Relaxed structures: I4/mmm PbF4(001) on F-43m InP(110)

4 cells of PbF4(001) on 3 of InP(110), with [110] along [001]; the film is strained by +3.1% and −2.8% in the plane and −0.1% along its normal. The learned potential PET-MAD placed the film on the substrate, for up to three pairs of terminations. DFT then relaxed up to 6 Å on each side of the interface, with the rest of the substrate held and the rest of the film rigid, and the same atoms of each slab alone.

The interface (80 F, 33 In, 33 P and 20 Pb atoms), relaxed in r2SCAN+rVV10:
166
Lattice="0 5.886 0 -12.4861 0 0 0 0 56" pbc="T T F"
P -10.407 4.235 7.033
P -6.245 4.235 7.033
P -2.083 4.235 7.033
In -8.327 5.468 7.694
In -4.165 5.468 7.694
In -0.003 5.468 7.694
In -10.403 2.93 9.253
In -6.24 2.93 9.253
In -2.079 2.93 9.253
P -12.484 1.466 9.353
P -8.322 1.466 9.353
P -4.16 1.466 9.353
P -10.404 4.383 11.387
P -6.242 4.383 11.387
P -2.08 4.383 11.387
In -12.484 5.865 11.447
In -8.322 5.865 11.447
In -4.16 5.865 11.447
P -8.324 1.472 13.493
P -4.162 1.472 13.493
P 0 1.472 13.493
In -10.405 2.943 13.493
In -6.243 2.943 13.493
In -2.081 2.943 13.493
In -8.324 0 15.574
In -4.162 0 15.574
In 0 0 15.574
P -10.405 4.415 15.574
P -6.243 4.415 15.574
P -2.081 4.415 15.574
P -8.324 1.472 17.655
P -4.162 1.472 17.655
P 0 1.472 17.655
In -10.405 2.943 17.655
In -6.243 2.943 17.655
In -2.081 2.943 17.655
In -8.324 0 19.736
In -4.162 0 19.736
In 0 0 19.736
P -10.405 4.415 19.736
P -6.243 4.415 19.736
P -2.081 4.415 19.736
P -8.324 1.472 21.817
P -4.162 1.472 21.817
P 0 1.472 21.817
In -10.405 2.943 21.817
In -6.243 2.943 21.817
In -2.081 2.943 21.817
P -6.257 4.467 23.842
In -12.444 5.792 23.824
In -8.359 0.008 23.902
In -4.178 0.043 23.937
P -2.103 4.432 23.892
P -10.377 4.323 23.983
P -0.037 1.377 25.854
P -4.256 1.672 25.923
P -8.213 1.418 26.01
In -2.042 2.905 25.958
In -6.351 3.163 26.012
In -10.386 2.741 26.144
In -3.854 0.408 28.048
P -2.155 4.408 28.004
P -6.171 4.809 28.02
F -10.534 1.402 28.138
P -10.459 4.382 28.135
In -0.016 0.221 28.164
In -8.575 0.285 28.375
F -1.828 1.472 28.377
F -7.991 2.238 29.066
F -5.717 3.686 29.104
F -2.827 3.601 29.234
F -10.438 3.545 29.509
F -3.864 0.773 30.062
F -12.328 0.734 30.155
F -9.16 0.532 30.508
F -0.633 3.885 30.623
F -6.404 1.088 30.867
F -7.584 4.187 30.88
Pb -8.043 2.219 31.28
Pb -1.894 2.022 31.448
Pb -5.117 4.932 31.75
Pb -11.55 5.069 31.765
F -9.704 2.813 32.263
F -3.45 3.356 32.491
F -0.527 0.455 32.818
F -6.723 2.772 33.018
F -3.394 0.3 33.095
F -0.222 3.224 33.13
F -9.475 0.195 33.15
F -6.317 5.599 33.361
Pb -9.545 0.123 35.172
Pb -3.302 0.123 35.172
F -11.106 1.594 35.17
F -7.984 1.593 35.173
F -4.862 1.594 35.17
F -1.741 1.593 35.173
Pb -6.423 3.067 35.172
Pb -0.18 3.067 35.172
F -11.105 4.536 35.173
F -7.984 4.537 35.17
F -4.862 4.536 35.173
F -1.741 4.537 35.17
F -6.423 0.123 37.033
F -0.18 0.123 37.033
F -9.545 3.066 37.033
F -3.302 3.066 37.033
F -9.545 0.122 37.152
F -3.302 0.122 37.152
F -6.424 3.065 37.152
F -0.181 3.065 37.152
Pb -6.423 0.123 39.014
Pb -0.18 0.123 39.014
F -11.105 1.593 39.015
F -7.984 1.594 39.012
F -4.862 1.593 39.015
F -1.741 1.594 39.012
Pb -9.545 3.067 39.014
Pb -3.302 3.067 39.014
F -11.106 4.537 39.012
F -7.984 4.536 39.015
F -4.862 4.537 39.012
F -1.741 4.536 39.015
F -9.545 0.123 40.875
F -3.302 0.123 40.875
F -6.423 3.066 40.875
F -0.18 3.066 40.875
F -6.424 0.122 40.995
F -0.181 0.122 40.995
F -9.545 3.065 40.995
F -3.302 3.065 40.995
Pb -9.545 0.123 42.856
Pb -3.302 0.123 42.856
F -11.106 1.594 42.854
F -7.984 1.593 42.858
F -4.862 1.594 42.854
F -1.741 1.593 42.858
Pb -6.423 3.067 42.856
Pb -0.18 3.067 42.856
F -11.105 4.536 42.858
F -7.984 4.537 42.854
F -4.862 4.536 42.858
F -1.741 4.537 42.854
F -9.544 0.123 44.827
F -3.301 0.123 44.827
F -6.423 3.067 44.827
F -0.18 3.067 44.827
F -6.42 0.128 44.882
F -0.177 0.128 44.882
F -9.542 3.071 44.882
F -3.299 3.071 44.882
Pb -6.42 0.126 46.852
Pb -0.176 0.126 46.852
F -11.09 1.583 46.89
F -7.992 1.585 46.889
F -4.847 1.583 46.89
F -1.749 1.585 46.889
Pb -9.541 3.069 46.852
Pb -3.298 3.069 46.852
F -11.114 4.528 46.889
F -7.968 4.526 46.89
F -4.87 4.528 46.889
F -1.725 4.526 46.89
F -6.421 0.139 48.808
F -0.178 0.139 48.808
F -9.543 3.082 48.808
F -3.3 3.082 48.808

The strained slab of I4/mmm PbF4(001) alone (80 F and 20 Pb atoms), relaxed in r2SCAN+rVV10:
100
Lattice="0 5.886 0 -12.4861 0 0 0 0 33.6" pbc="T T F"
F -6.34 0.167 7.065
F -0.098 0.168 7.064
F -9.435 3.102 7.064
F -3.192 3.104 7.066
Pb -6.326 0.162 9.02
Pb -0.083 0.162 9.02
F -7.933 1.585 8.993
F -1.69 1.585 8.997
F -11.052 1.679 8.974
F -4.807 1.678 8.976
Pb -9.447 3.105 9.018
Pb -3.204 3.105 9.021
F -7.84 4.527 8.988
F -1.596 4.527 8.99
F -10.966 4.621 8.969
F -4.722 4.622 8.973
F -9.45 0.162 10.989
F -6.319 0.159 10.99
F -3.206 0.163 10.989
F -0.074 0.162 10.991
F -9.456 3.108 10.989
F -6.331 3.104 10.989
F -3.213 3.107 10.992
F -0.087 3.102 10.989
Pb -9.451 0.164 12.962
Pb -3.208 0.164 12.962
F -11.012 1.635 12.96
F -7.89 1.633 12.963
F -4.769 1.635 12.96
F -1.647 1.633 12.963
Pb -6.329 3.107 12.962
Pb -0.086 3.107 12.962
F -11.011 4.576 12.963
F -7.89 4.578 12.96
F -4.768 4.576 12.963
F -1.647 4.578 12.96
F -6.33 0.163 14.823
F -0.087 0.163 14.823
F -9.451 3.106 14.823
F -3.208 3.106 14.823
F -9.451 0.162 14.943
F -3.208 0.162 14.943
F -6.33 3.105 14.943
F -0.087 3.105 14.943
Pb -6.329 0.164 16.804
Pb -0.086 0.164 16.804
F -11.011 1.633 16.805
F -7.89 1.635 16.802
F -4.768 1.633 16.805
F -1.647 1.635 16.802
Pb -9.451 3.107 16.804
Pb -3.208 3.107 16.804
F -11.012 4.578 16.802
F -7.89 4.576 16.805
F -4.769 4.578 16.802
F -1.647 4.576 16.805
F -9.451 0.163 18.666
F -3.208 0.163 18.666
F -6.33 3.106 18.666
F -0.087 3.106 18.666
F -6.33 0.162 18.785
F -0.087 0.162 18.785
F -9.451 3.105 18.785
F -3.208 3.105 18.785
Pb -9.451 0.164 20.646
Pb -3.208 0.164 20.646
F -11.012 1.635 20.645
F -7.89 1.633 20.648
F -4.769 1.635 20.645
F -1.647 1.633 20.648
Pb -6.329 3.107 20.646
Pb -0.086 3.107 20.646
F -11.011 4.576 20.648
F -7.89 4.578 20.645
F -4.768 4.576 20.648
F -1.647 4.578 20.645
F -9.45 0.164 22.618
F -3.207 0.164 22.618
F -6.329 3.107 22.618
F -0.086 3.107 22.618
F -6.326 0.168 22.672
F -0.083 0.168 22.672
F -9.448 3.111 22.672
F -3.205 3.111 22.672
Pb -6.326 0.166 24.642
Pb -0.083 0.166 24.642
Pb -9.447 3.109 24.642
Pb -3.204 3.109 24.642
F -10.996 1.623 24.68
F -7.898 1.625 24.679
F -4.753 1.623 24.68
F -1.655 1.625 24.679
F -11.02 4.568 24.679
F -7.874 4.566 24.68
F -4.777 4.568 24.679
F -1.631 4.566 24.68
F -6.327 0.179 26.598
F -0.084 0.179 26.598
F -9.449 3.122 26.598
F -3.206 3.122 26.598
